Relaxed surfaces of SrNiO3 (Pnma)

Miller indices refer to the conventional cell with roughly a = 4.8 Å, b = 5.4 Å, c = 9.3 Å. A slab's termination, or an adsorbate's site, needn't be the most stable one. Unless it was free, the lattice is the bulk crystal's, which may come from another functional.

A (012) slab (12 Ni, 36 O and 12 Sr atoms), relaxed in r2SCAN+U:
60
Lattice="4.8303 0 0 0 14.2104 0 0 0 25.5198" pbc="T T F"
O 1.844 6.782 7.467
Sr 1.037 4.492 7.876
O 4.288 12.769 7.923
O 2.946 12.801 8.002
O 4.267 6.189 8.348
Ni 0.626 7.565 8.509
Ni 3.067 7.555 8.495
O 0.777 2.171 8.792
O 1.857 8.908 8.795
O 3.157 3.631 9.048
Sr 3.601 10.659 9.111
Sr 1.16 13.94 9.492
O 4.258 8.245 9.706
O 3.17 1.275 9.929
Ni 1.985 2.671 10.122
Ni 4.386 2.666 10.095
O 0.772 4.094 10.347
O 1.565 11.394 10.553
Sr 3.673 5.645 10.781
O 4.007 12.787 10.827
O 0.746 1.759 11.201
Sr 1.21 8.869 11.348
O 3.187 3.17 11.467
O 3.997 10.47 11.655
Ni 0.361 11.877 11.905
Ni 2.776 11.882 11.9
O 1.581 13.275 12.131
O 0.85 6.314 12.262
Sr 3.603 0.737 12.465
O 3.235 7.705 12.522
O 1.595 10.961 12.998
Sr 1.227 3.719 13.055
O 3.98 12.352 13.258
O 3.25 5.392 13.389
Ni 2.055 6.784 13.619
Ni 4.469 6.79 13.615
O 0.833 8.196 13.865
O 1.643 1.286 14.053
Sr 3.621 9.797 14.172
O 4.084 2.697 14.319
O 0.823 5.879 14.693
Sr 1.157 13.021 14.739
O 3.265 7.272 14.967
O 4.058 0.362 15.173
Ni 0.444 1.79 15.424
Ni 2.845 1.785 15.398
O 1.66 3.181 15.591
O 0.572 10.421 15.814
Sr 3.671 4.726 16.027
Sr 1.23 8.007 16.409
O 1.673 0.824 16.472
O 4.053 2.285 16.728
O 2.973 9.759 16.725
Ni 1.764 11.112 17.024
Ni 4.205 11.101 17.011
O 0.563 12.478 17.172
O 1.884 5.866 17.518
O 0.543 5.897 17.596
Sr 3.793 14.174 17.644
O 2.986 11.884 18.052
